Relaxed structures from a DFT study of an O vacancy near the interface of amorphous Al2O3 on amorphous InGaZn4O7

They can include metastable forms and reference structures, such as a clean host or a free molecule. Learned potentials proposed many of the starting structures, and made any amorphous part.

A reaction's end (Al52Ga11H2In11O154Zn44, charge +2), relaxed in r2SCAN:
274
Lattice="11 0 0 0 11 0 0 0 25.5228" pbc="T T T"
Al 3.615 1.326 0.044
Zn 3.51 4.378 0.104
Zn 0.544 1.313 0.217
O 5.662 4.026 0.201
O 8.506 7.621 0.241
Zn 4.987 8.757 0.337
Al 10.702 4.561 0.354
Zn 2.204 7.015 0.426
Zn 10.52 7.896 0.421
Ga 6.622 0.408 0.544
O 6.912 9.596 0.628
In 7.594 5.524 0.744
O 3.14 8.893 0.782
H 5.468 7.222 1.138
O 2.964 5.606 1.442
Zn 8.648 2.113 1.505
O 3.986 1.879 1.684
O 10.47 1.514 1.861
O 6.856 1.272 2.142
O 7.86 3.79 2.117
O 10.79 4.514 2.149
O 0.893 7.608 2.112
In 7.859 8.434 2.151
In 5.731 3.143 2.319
Zn 4.456 6.541 2.332
Zn 1.332 5.697 2.615
O 7.816 6.408 2.623
Zn 2.427 8.933 2.668
Zn 10.808 10.859 2.837
O 9.623 9.293 2.931
O 1.73 10.699 2.992
Ga 3.078 0.982 3.071
Zn 0.337 2.783 3.185
O 4.945 4.921 3.25
O 3.858 7.904 3.606
O 7.006 9.567 3.631
In 8.916 4.794 3.677
Zn 10.697 7.798 3.695
O 4.425 0 3.827
O 2.193 2.487 3.765
Zn 6.315 0.613 3.911
O 5.508 2.547 4.39
O 2.008 5.493 4.439
Zn 5.338 8.925 4.482
Ga 8.67 10.023 4.607
O 10.224 3.344 4.728
In 3.463 3.872 4.68
O 10.29 0.147 4.782
Zn 5.829 5.77 4.771
O 10.009 6.27 4.811
O 1.022 8.4 4.985
Zn 2.695 7.307 5.116
O 7.69 0.43 5.36
O 7.623 5.036 5.357
Zn 0.974 10.338 5.407
O 6.378 7.403 5.582
Zn 4.314 0.513 5.719
In 0.415 4.843 5.721
O 9.025 8.581 5.675
Zn 9.463 1.606 5.913
Ga 8.141 6.889 5.936
O 4.707 4.72 6.06
O 2.473 0.274 6.201
In 6.463 3.261 6.219
O 5.122 9.777 6.202
O 1.899 3.619 6.636
In 10.755 7.975 6.747
O 3.325 7.762 6.864
O 5.416 1.475 7.032
Zn 1.583 1.699 7.045
Zn 6.675 10.835 6.951
O 8.21 2.461 7.147
Zn 5.421 8.196 7.294
O 0.611 6.159 7.397
O 0.78 9.596 7.448
Zn 2.861 9.619 7.442
O 10.748 1.53 7.559
O 8.875 6.986 7.706
Zn 4.699 5.152 7.954
O 6.232 4.026 8.236
Zn 2.395 6.799 8.221
O 6.794 9.586 8.416
Zn 9.734 2.894 8.532
Ga 2.006 3.87 8.515
O 5.64 6.759 8.546
Zn 4.271 1.222 8.588
Zn 0.076 10.927 8.665
Zn 7.031 2.355 8.808
O 2.595 2.154 8.888
Zn 7.269 5.594 8.944
Zn 10.256 5.734 8.948
O 3.89 10.33 8.928
O 3.147 5.155 9.123
O 8.802 4.487 9.321
In 8.386 8.529 9.251
O 0.416 4.036 9.391
O 9.563 10.182 9.685
O 2.317 7.798 9.802
O 5.729 1.393 9.939
O 8.605 2.059 10.067
Zn 5.71 10.234 10.07
O 10.418 7.188 10.218
O 1.193 0.012 10.265
O 7.54 7.055 10.438
Zn 5.532 7.29 10.405
In 2.862 9.634 10.696
Ga 8.586 0.39 10.82
In 2.176 1.73 10.99
Ga 1.067 7.299 11.027
Ga 8.45 3.686 11.109
Zn 3.476 5.129 11.225
O 4.772 8.849 11.241
O 6.624 3.93 11.311
O 7.242 10.285 11.281
Ga 5.436 2.494 11.379
Zn 0.437 4.413 11.366
Zn 10.82 10.035 11.431
O 3.734 3.211 11.517
O 3.515 0.336 11.802
O 9.633 4.953 11.819
Zn 8.993 6.942 11.758
O 4.949 6.149 11.941
O 1.708 5.804 12.009
O 1.207 8.832 12.035
O 9.77 0.435 12.21
O 0.733 2.68 12.155
O 9.419 8.648 12.637
Zn 6.48 5.311 12.758
O 8.455 2.658 12.862
Zn 4.742 7.849 12.979
Zn 7.765 9.584 13.008
O 5.66 1.627 13.102
Ga 10.188 2.007 13.141
Al 4.144 0.544 13.407
O 8.015 6.228 13.595
Zn 0.024 8.581 13.682
Zn 9.676 5.274 13.781
O 3.013 7.54 13.86
Zn 4.307 3.288 14.016
Al 2.002 6.087 14.004
Ga 7.115 2.43 14.097
Zn 1.583 2.681 14.139
O 6.357 8.317 14.085
O 2.708 4.439 14.204
O 0.217 6.66 14.209
O 3.216 1.677 14.28
O 6.181 4.078 14.312
O 4.236 9.985 14.311
O 0.221 1.241 14.406
O 10.501 3.705 14.382
O 7.216 10.644 14.575
O 1.24 9.615 14.834
Al 2.865 8.926 14.924
Al 7.588 7.309 14.954
Al 5.8 9.755 15.217
Al 0.365 10.989 15.545
O 7.793 1.893 15.746
O 9.067 7.807 15.831
Al 8.131 0.185 15.951
Al 5.886 4.773 16.035
O 4.348 5.708 15.975
O 1.823 6.034 15.978
Al 0.165 6.712 16.039
O 9.709 10.414 15.951
O 4.578 3.259 16.133
Al 10.734 3.757 16.101
Al 2.958 4.445 16.111
O 1.479 3.262 16.243
O 6.851 6.36 16.226
O 5.316 0.164 16.527
O 10.091 5.404 16.574
O 3.191 8.421 16.578
O 6.388 8.904 16.665
O 7.369 4.138 16.985
Al 9.724 8.96 16.966
O 0.898 0.515 17.059
Al 4.814 1.788 17.07
O 0.323 8.188 17.07
O 9.838 2.837 17.241
Al 3.486 6.516 17.356
Al 1.594 1.993 17.502
Al 7.937 2.512 17.517
Al 8.512 5.378 17.504
O 7.728 0.033 17.709
Al 6.42 7.463 17.765
Al 1.915 8.658 17.802
O 3.265 1.538 17.92
O 3.061 4.743 17.896
Al 6.07 10.254 17.931
O 6.135 2.313 18.199
O 5.006 6.575 18.397
O 7.766 6.601 18.571
O 2.409 7.206 18.617
O 9.448 9.412 18.676
O 2.188 10.024 18.845
O 1.076 2.93 18.914
O 5.976 8.835 19.034
O 8.76 1.898 19.11
Al 10.171 3.063 19.088
O 9.158 4.57 19.077
Al 8.917 0.133 19.228
Al 3.288 0.348 19.23
O 5.044 0.101 19.316
Al 2.482 4.166 19.414
Al 5.711 3.102 19.699
Al 5.175 5.951 20.029
O 3.908 3.121 20.068
O 6.429 4.699 20.057
O 1.149 5.268 20.077
Al 8.164 5.6 20.128
Al 9.966 8.479 20.071
O 0.693 8.387 20.181
O 10.649 0.225 20.279
Al 2.009 6.955 20.319
Al 1.161 10.123 20.416
O 9.314 6.957 20.495
Al 4.981 8.698 20.484
O 3.578 5.606 20.647
O 7.737 10.808 20.564
O 2.421 0.419 20.794
Al 6.078 0.351 20.814
O 10.515 3.006 20.954
O 3.277 8.361 20.971
O 5.85 2.065 21.132
O 5.827 7.216 21.123
Al 0.608 4.301 21.41
O 5.302 9.977 21.649
Al 10.732 1.4 21.676
O 9.474 9.152 21.675
Al 4.178 2.637 21.812
O 2.24 3.716 22.054
O 8.346 5.489 22.064
O 1.829 6.636 22.143
Al 9.025 7.235 22.212
Al 8.366 10.47 22.233
O 0.922 10.06 22.386
Al 3.285 5.343 22.487
Al 2.326 0.312 22.585
O 9.241 1.085 22.576
Al 2.933 8.084 22.735
O 3.941 1.148 22.78
O 4.722 4.074 22.801
Al 5.91 7.366 22.926
O 6.814 0.323 23.016
O 1.058 1.62 22.95
O 10.837 4.762 22.963
O 7.621 7.812 23.062
O 4.204 6.855 23.158
Al 9.042 4.488 23.289
O 10.423 7.458 23.303
O 7.571 3.338 23.429
Al 10.569 9.287 23.365
Al 5.048 10.599 23.352
O 3.244 9.839 23.48
Al 7.905 1.602 23.601
Al 0.837 6.344 23.668
Al 1.678 3.25 23.784
Al 6.04 4.107 23.948
O 8.891 9.879 23.923
O 2.295 5.084 24.086
O 5.747 8.873 24.067
O 6.323 5.93 24.243
O 1.925 7.86 24.239
Al 7.667 8.789 24.582
H 5.501 6.091 24.739
O 3.106 2.754 24.755
Al 2.072 9.581 24.987
O 5.031 0.35 25.107
O 0.458 3.157 25.149
O 9.095 4.688 25.081
O 0.249 9.531 25.087
O 7.999 1.387 25.323
O 2.156 0.337 25.446
O 0.336 6.137 25.439

A reaction's end (Al52Ga11H2In11O154Zn44, charge +2), relaxed in r2SCAN:
274
Lattice="11 0 0 0 11 0 0 0 25.5228" pbc="T T T"
Zn 0.535 1.274 0.148
Al 3.613 1.317 0.054
Zn 3.543 4.373 0.081
O 5.574 3.916 0.201
O 8.524 7.662 0.231
Zn 4.897 9.182 0.203
Al 10.708 4.519 0.285
H 5.275 6.797 0.446
Zn 2.194 6.95 0.422
Zn 10.518 7.905 0.361
Ga 6.679 0.427 0.538
In 7.562 5.566 0.602
O 6.873 9.594 0.63
O 3.155 8.869 0.784
H 5.339 7.033 1.162
Zn 8.681 2.174 1.472
O 2.787 5.485 1.459
O 3.987 1.838 1.701
O 10.484 1.51 1.823
O 6.892 1.265 2.147
O 7.843 3.815 2.083
O 10.751 4.402 2.062
O 0.9 7.66 2.06
In 7.845 8.431 2.134
In 5.747 3.129 2.269
O 7.636 6.407 2.538
Zn 2.391 8.962 2.62
Zn 1.048 5.741 2.698
Zn 3.819 6.285 2.818
Zn 10.782 10.899 2.823
O 9.585 9.361 2.872
Ga 3.074 0.974 3.086
O 1.706 10.702 3.081
Zn 0.342 2.778 3.153
O 4.952 4.854 3.272
In 8.921 4.839 3.589
O 3.791 7.974 3.65
O 6.983 9.544 3.637
Zn 10.685 7.93 3.658
O 2.195 2.468 3.807
O 4.429 0.01 3.858
Zn 6.331 0.619 3.917
O 10.434 6.099 4.284
O 5.581 2.538 4.394
O 2.19 5.519 4.395
Zn 5.304 8.962 4.5
Ga 8.652 9.991 4.583
O 10.224 3.31 4.724
In 3.518 3.798 4.729
Zn 5.903 5.76 4.696
O 10.264 0.106 4.795
O 0.985 8.428 5.017
Zn 2.64 7.371 5.192
Zn 1.008 10.373 5.342
O 7.694 0.373 5.397
O 7.748 5.205 5.36
O 9.066 8.362 5.413
In 0.487 4.828 5.63
O 6.217 7.412 5.631
Zn 4.302 0.522 5.745
Zn 9.472 1.623 5.883
O 4.788 4.713 6.052
Ga 7.944 6.99 6.078
O 2.461 0.286 6.227
In 6.473 3.271 6.233
O 5.094 9.799 6.23
O 1.943 3.634 6.622
In 10.707 8.02 6.758
O 3.269 7.8 6.932
Zn 1.563 1.719 7.038
Zn 6.651 10.837 6.974
O 5.408 1.494 7.053
O 8.206 2.478 7.129
O 0.541 6.16 7.323
Zn 5.311 8.239 7.363
O 0.726 9.627 7.466
Zn 2.773 9.654 7.498
O 10.735 1.567 7.558
O 8.851 7.153 7.73
Zn 4.698 5.171 7.936
Zn 2.317 6.789 8.238
O 6.22 4.026 8.266
O 6.755 9.592 8.439
Zn 9.719 2.933 8.514
Ga 2.007 3.873 8.513
Zn 4.259 1.228 8.605
O 5.625 6.769 8.569
Zn 0.057 10.973 8.68
Zn 7.021 2.346 8.805
O 2.578 2.157 8.887
Zn 10.24 5.765 8.935
O 3.862 10.34 8.949
O 3.14 5.171 9.102
Zn 7.207 5.567 9.063
O 8.799 4.516 9.315
O 0.412 4.074 9.371
In 8.327 8.586 9.372
O 9.559 10.218 9.694
O 2.289 7.804 9.81
O 5.73 1.388 9.956
O 8.595 2.075 10.063
Zn 5.679 10.254 10.098
O 10.403 7.194 10.229
O 1.179 0.025 10.28
Zn 5.491 7.297 10.424
O 7.51 7.042 10.488
In 2.839 9.637 10.719
Ga 8.578 0.412 10.83
In 2.175 1.736 10.999
Ga 1.048 7.307 11.047
Ga 8.453 3.691 11.12
Zn 3.461 5.135 11.235
O 7.279 10.218 11.239
O 6.624 3.954 11.297
O 4.754 8.86 11.26
Ga 5.434 2.513 11.382
Zn 0.434 4.42 11.353
O 3.729 3.219 11.485
Zn 10.808 10.054 11.452
O 3.52 0.342 11.801
O 9.634 4.955 11.826
Zn 8.994 6.933 11.784
O 1.7 5.808 12.01
O 4.934 6.15 11.956
O 1.197 8.844 12.047
O 0.724 2.69 12.145
O 9.743 0.448 12.232
O 9.425 8.654 12.633
Zn 6.477 5.324 12.766
O 8.451 2.671 12.86
Zn 4.737 7.851 13.001
Zn 7.769 9.579 13.017
O 5.671 1.626 13.091
Ga 10.19 2.023 13.153
Al 4.153 0.543 13.406
O 8.017 6.23 13.605
Zn 0.02 8.589 13.701
Zn 9.677 5.273 13.797
O 3.005 7.54 13.864
Zn 4.317 3.29 14.049
Al 2 6.083 14.016
Ga 7.118 2.434 14.102
Zn 1.593 2.683 14.143
O 6.358 8.318 14.085
O 2.717 4.437 14.2
O 0.212 6.664 14.206
O 3.228 1.681 14.272
O 6.184 4.081 14.311
O 4.237 9.981 14.308
O 0.246 1.233 14.386
O 10.502 3.698 14.383
O 7.219 10.637 14.572
O 1.245 9.619 14.841
Al 2.867 8.923 14.935
Al 7.582 7.31 14.967
Al 5.798 9.757 15.224
Al 0.373 10.998 15.547
O 7.809 1.888 15.739
O 9.062 7.816 15.831
Al 8.136 0.179 15.95
O 9.718 10.414 15.937
Al 5.891 4.772 16.045
O 4.346 5.702 15.99
O 1.813 6.014 15.968
Al 0.169 6.71 16.04
O 4.59 3.254 16.139
Al 10.747 3.76 16.103
Al 2.955 4.447 16.126
O 1.488 3.259 16.24
O 6.836 6.362 16.227
O 5.333 0.159 16.51
O 10.092 5.404 16.561
O 3.197 8.412 16.582
O 6.37 8.888 16.671
O 7.386 4.139 16.969
Al 9.734 8.964 16.964
O 0.889 0.533 17.062
Al 4.829 1.777 17.073
O 0.33 8.183 17.064
O 9.848 2.842 17.236
Al 3.511 6.501 17.392
Al 1.603 1.999 17.513
Al 7.955 2.517 17.511
Al 8.53 5.368 17.511
O 7.737 0.011 17.701
Al 6.424 7.453 17.783
Al 1.921 8.643 17.809
O 3.274 1.531 17.908
O 3.063 4.733 17.911
Al 6.077 10.233 17.928
O 6.158 2.314 18.184
O 5.022 6.56 18.428
O 7.782 6.595 18.562
O 2.419 7.196 18.623
O 9.473 9.419 18.67
O 2.195 10.023 18.829
O 1.086 2.933 18.92
O 8.774 1.892 19.096
Al 10.186 3.061 19.092
O 9.17 4.567 19.072
O 5.993 8.822 19.06
Al 8.94 0.13 19.224
Al 3.306 0.335 19.213
O 5.066 0.118 19.256
Al 2.501 4.175 19.454
Al 5.729 3.091 19.689
O 6.445 4.679 20.041
O 3.93 3.097 20.078
O 1.138 5.278 20.073
Al 8.178 5.603 20.126
Al 5.185 5.921 20.064
Al 9.986 8.491 20.072
O 0.714 8.389 20.17
O 10.673 0.23 20.271
Al 2.016 6.95 20.329
Al 1.182 10.122 20.411
O 9.325 6.975 20.477
Al 5.033 8.633 20.54
O 3.57 5.57 20.638
O 7.757 10.804 20.554
Al 6.093 0.337 20.741
O 2.461 0.401 20.783
O 10.515 3.006 20.951
O 3.31 8.328 20.983
O 5.885 2.039 21.112
O 5.848 7.152 21.182
Al 0.582 4.324 21.411
O 5.311 10.001 21.603
Al 10.738 1.402 21.671
O 9.497 9.174 21.669
Al 4.242 2.61 21.814
O 2.205 3.725 22.042
O 8.358 5.485 22.009
O 1.833 6.627 22.149
Al 9.029 7.228 22.199
Al 8.366 10.471 22.235
O 0.954 10.04 22.367
Al 3.282 5.315 22.499
Al 2.351 0.291 22.568
O 9.244 1.087 22.564
O 3.971 1.128 22.783
O 4.714 4.056 22.798
Al 2.966 8.044 22.75
O 1.081 1.586 22.931
O 10.8 4.792 22.949
O 6.824 0.316 23.04
O 7.635 7.82 23.042
Al 5.951 7.191 23.058
O 4.203 6.801 23.17
Al 8.987 4.495 23.275
O 10.428 7.47 23.291
Al 10.573 9.295 23.332
Al 5.08 10.599 23.295
O 7.538 3.335 23.41
O 3.268 9.82 23.488
Al 7.903 1.622 23.583
Al 0.822 6.33 23.657
Al 1.688 3.222 23.763
O 8.897 9.885 23.919
Al 6.023 4.18 23.977
O 5.766 8.862 24.038
O 2.28 5.059 24.095
O 6.472 5.861 24.265
O 1.935 7.84 24.254
Al 7.663 8.79 24.552
O 3.085 2.72 24.754
Al 2.064 9.554 24.977
O 5.032 0.295 25.138
O 0.432 3.106 25.075
O 9.099 4.645 25.061
O 0.252 9.552 25.053
O 8.032 1.401 25.31
O 0.309 6.127 25.425
O 2.173 0.297 25.487

A reaction's end (Al52Ga11H2In11O154Zn44, charge +2), relaxed in r2SCAN:
274
Lattice="11 0 0 0 11 0 0 0 25.5228" pbc="T T T"
Zn 2.441 6.772 0.042
Al 3.603 1.296 0.051
Zn 3.597 4.313 0.12
Zn 0.537 1.304 0.157
O 5.58 3.919 0.207
O 8.547 7.669 0.193
Al 10.696 4.57 0.325
Zn 4.981 8.789 0.341
Zn 10.562 7.868 0.393
Ga 6.627 0.43 0.521
In 7.546 5.637 0.609
O 6.942 9.628 0.609
O 3.099 8.8 0.725
H 5.518 7.381 1.293
Zn 8.634 2.177 1.439
O 2.993 5.634 1.429
O 3.966 1.844 1.697
O 10.46 1.563 1.82
O 7.821 3.835 2.05
O 6.852 1.286 2.128
O 10.795 4.533 2.129
In 7.93 8.466 2.084
O 0.679 7.591 2.152
In 5.729 3.165 2.285
Zn 4.471 6.595 2.291
Zn 2.088 8.911 2.407
Zn 1.329 5.762 2.526
O 7.843 6.439 2.558
Zn 10.766 10.951 2.823
O 9.62 9.379 2.957
O 1.684 10.684 3.034
Ga 3.063 0.956 3.073
Zn 0.346 2.819 3.143
O 4.915 4.983 3.249
In 8.903 4.796 3.59
O 3.726 8.075 3.573
H 3.99 9.034 3.62
O 7.053 9.588 3.569
O 2.18 2.469 3.771
Zn 10.585 7.82 3.765
O 4.383 10.899 3.812
Zn 6.266 0.602 3.861
O 5.447 2.541 4.345
O 1.999 5.554 4.399
In 3.442 3.889 4.646
Ga 8.707 10.076 4.605
O 10.23 3.37 4.7
O 10.296 0.21 4.797
Zn 5.855 5.698 4.777
O 9.92 6.263 4.849
Zn 5.856 8.835 4.775
O 0.952 8.41 5.024
Zn 2.612 7.357 5.151
O 7.647 0.433 5.333
O 7.625 4.94 5.311
Zn 0.987 10.357 5.345
Zn 4.312 0.422 5.708
In 0.411 4.868 5.693
O 6.434 7.268 5.699
O 9.004 8.593 5.656
Zn 9.483 1.669 5.901
Ga 8.232 6.797 5.926
O 4.69 4.688 6.054
O 2.471 0.255 6.203
In 6.441 3.212 6.196
O 5.191 9.752 6.256
O 1.886 3.637 6.616
In 10.723 8.023 6.803
O 3.307 7.801 6.874
O 5.386 1.449 7.003
Zn 1.59 1.71 7.006
Zn 6.722 10.888 7.001
O 8.185 2.412 7.153
O 0.609 6.182 7.371
Zn 5.359 8.255 7.469
O 0.738 9.646 7.475
Zn 2.752 9.625 7.51
O 10.759 1.575 7.556
O 8.901 6.99 7.712
Zn 4.691 5.138 7.939
O 6.232 4.023 8.211
Zn 2.388 6.784 8.214
Zn 9.726 2.906 8.537
Ga 1.995 3.867 8.5
O 6.805 9.606 8.455
Zn 4.263 1.207 8.579
O 5.603 6.744 8.591
Zn 0.054 10.989 8.687
Zn 7.032 2.375 8.826
O 2.588 2.15 8.868
Zn 10.251 5.739 8.94
O 3.894 10.307 8.922
Zn 7.243 5.583 8.969
O 3.138 5.152 9.111
O 8.791 4.491 9.318
In 8.398 8.532 9.283
O 0.41 4.055 9.382
O 9.558 10.202 9.697
O 2.29 7.819 9.775
O 5.722 1.395 9.931
O 8.605 2.065 10.076
Zn 5.709 10.251 10.114
O 10.403 7.203 10.207
O 1.197 0.022 10.27
O 7.537 7.051 10.445
Zn 5.534 7.279 10.45
In 2.86 9.632 10.709
Ga 8.582 0.401 10.843
In 2.184 1.737 10.988
Ga 1.057 7.307 11.015
Ga 8.451 3.692 11.121
Zn 3.469 5.13 11.229
O 6.621 3.938 11.3
O 4.768 8.848 11.256
O 7.242 10.297 11.312
Ga 5.433 2.497 11.378
Zn 0.439 4.418 11.362
Zn 10.824 10.049 11.443
O 3.732 3.213 11.486
O 3.537 0.34 11.786
O 9.635 4.961 11.82
Zn 8.989 6.941 11.773
O 1.705 5.814 11.994
O 4.94 6.141 11.967
O 1.207 8.835 12.029
O 0.735 2.687 12.146
O 9.774 0.447 12.222
O 9.423 8.654 12.63
Zn 6.479 5.305 12.772
O 8.456 2.666 12.862
Zn 4.742 7.848 13.005
Zn 7.769 9.578 13.033
O 5.67 1.627 13.093
Ga 10.195 2.022 13.148
Al 4.157 0.538 13.399
O 8.014 6.23 13.598
Zn 0.025 8.58 13.685
Zn 9.678 5.278 13.791
O 3.006 7.54 13.862
Zn 4.318 3.282 14.041
Al 2.004 6.083 14.013
Ga 7.121 2.426 14.102
Zn 1.594 2.681 14.139
O 6.355 8.317 14.095
O 2.717 4.436 14.195
O 0.217 6.661 14.206
O 3.224 1.673 14.259
O 6.186 4.073 14.316
O 4.238 9.982 14.308
O 0.236 1.243 14.398
O 10.506 3.706 14.379
O 7.21 10.638 14.587
O 1.242 9.619 14.823
Al 2.864 8.927 14.929
Al 7.58 7.305 14.966
Al 5.792 9.756 15.239
Al 0.369 10.992 15.54
O 7.804 1.888 15.744
O 9.059 7.812 15.829
O 9.713 10.414 15.938
Al 8.132 0.18 15.958
Al 5.891 4.768 16.045
O 4.347 5.697 15.987
O 1.819 6.013 15.969
Al 0.173 6.707 16.04
O 4.584 3.246 16.133
Al 10.746 3.755 16.1
Al 2.958 4.439 16.121
O 1.488 3.252 16.238
O 6.835 6.358 16.227
O 5.321 0.152 16.53
O 10.094 5.402 16.564
O 3.195 8.418 16.576
O 6.368 8.889 16.684
O 7.382 4.136 16.974
Al 9.73 8.961 16.96
O 0.903 0.514 17.052
Al 4.824 1.775 17.076
O 0.329 8.187 17.056
O 9.847 2.837 17.236
Al 3.503 6.497 17.381
Al 1.603 1.986 17.505
Al 7.949 2.514 17.517
Al 8.529 5.364 17.512
O 7.731 0.017 17.708
Al 6.42 7.451 17.785
Al 1.92 8.651 17.802
O 3.273 1.529 17.919
O 3.067 4.724 17.906
Al 6.073 10.236 17.951
O 6.148 2.312 18.189
O 5.011 6.563 18.425
O 7.772 6.586 18.564
O 2.401 7.19 18.604
O 9.465 9.418 18.665
O 2.192 10.023 18.835
O 1.085 2.918 18.914
O 8.768 1.894 19.099
Al 10.185 3.057 19.09
O 9.168 4.563 19.074
O 5.997 8.816 19.071
Al 8.925 0.131 19.229
Al 3.302 0.336 19.229
O 5.06 0.109 19.298
Al 2.495 4.157 19.439
Al 5.723 3.083 19.697
O 6.437 4.675 20.042
O 3.92 3.091 20.094
O 1.135 5.258 20.054
Al 8.17 5.596 20.127
Al 5.179 5.919 20.061
Al 9.978 8.485 20.062
O 0.706 8.389 20.17
O 10.655 0.233 20.268
Al 2.003 6.935 20.304
Al 1.162 10.128 20.407
O 9.317 6.969 20.47
Al 5.03 8.632 20.543
O 3.564 5.567 20.635
O 7.738 10.802 20.554
Al 6.078 0.328 20.805
O 2.433 0.409 20.786
O 10.521 3.006 20.948
O 3.295 8.323 20.95
O 5.885 2.046 21.13
O 5.825 7.144 21.194
Al 0.581 4.324 21.409
O 5.292 9.974 21.642
Al 10.727 1.403 21.675
O 9.481 9.168 21.654
Al 4.248 2.614 21.831
O 8.34 5.504 22.02
O 2.192 3.747 22.078
O 1.812 6.602 22.119
Al 8.986 7.258 22.18
Al 8.363 10.472 22.226
O 0.922 10.063 22.372
Al 3.278 5.323 22.491
Al 2.336 0.309 22.57
O 9.223 1.099 22.551
Al 2.941 8.069 22.697
O 3.952 1.138 22.785
O 4.712 4.068 22.811
O 10.792 4.796 22.948
O 6.808 0.307 23.022
O 1.059 1.605 22.955
O 7.6 7.869 23.025
Al 5.928 7.209 23.075
O 4.168 6.831 23.178
Al 8.974 4.524 23.294
O 10.38 7.471 23.28
Al 10.562 9.295 23.348
O 7.542 3.35 23.422
Al 5.054 10.564 23.352
O 3.244 9.829 23.465
Al 7.881 1.625 23.57
Al 0.757 6.345 23.6
Al 1.673 3.238 23.785
O 8.905 9.904 23.906
Al 6.029 4.197 23.982
O 2.319 5.098 24.12
O 1.868 7.88 24.149
O 5.733 8.847 24.091
O 6.467 5.878 24.266
Al 7.667 8.82 24.55
O 3.06 2.716 24.774
Al 2.056 9.555 24.944
O 5.015 0.312 25.12
O 0.437 3.155 25.124
O 9.1 4.697 25.081
O 0.242 9.534 25.076
O 7.999 1.401 25.294
O 0.371 6.131 25.405
O 2.151 0.292 25.485
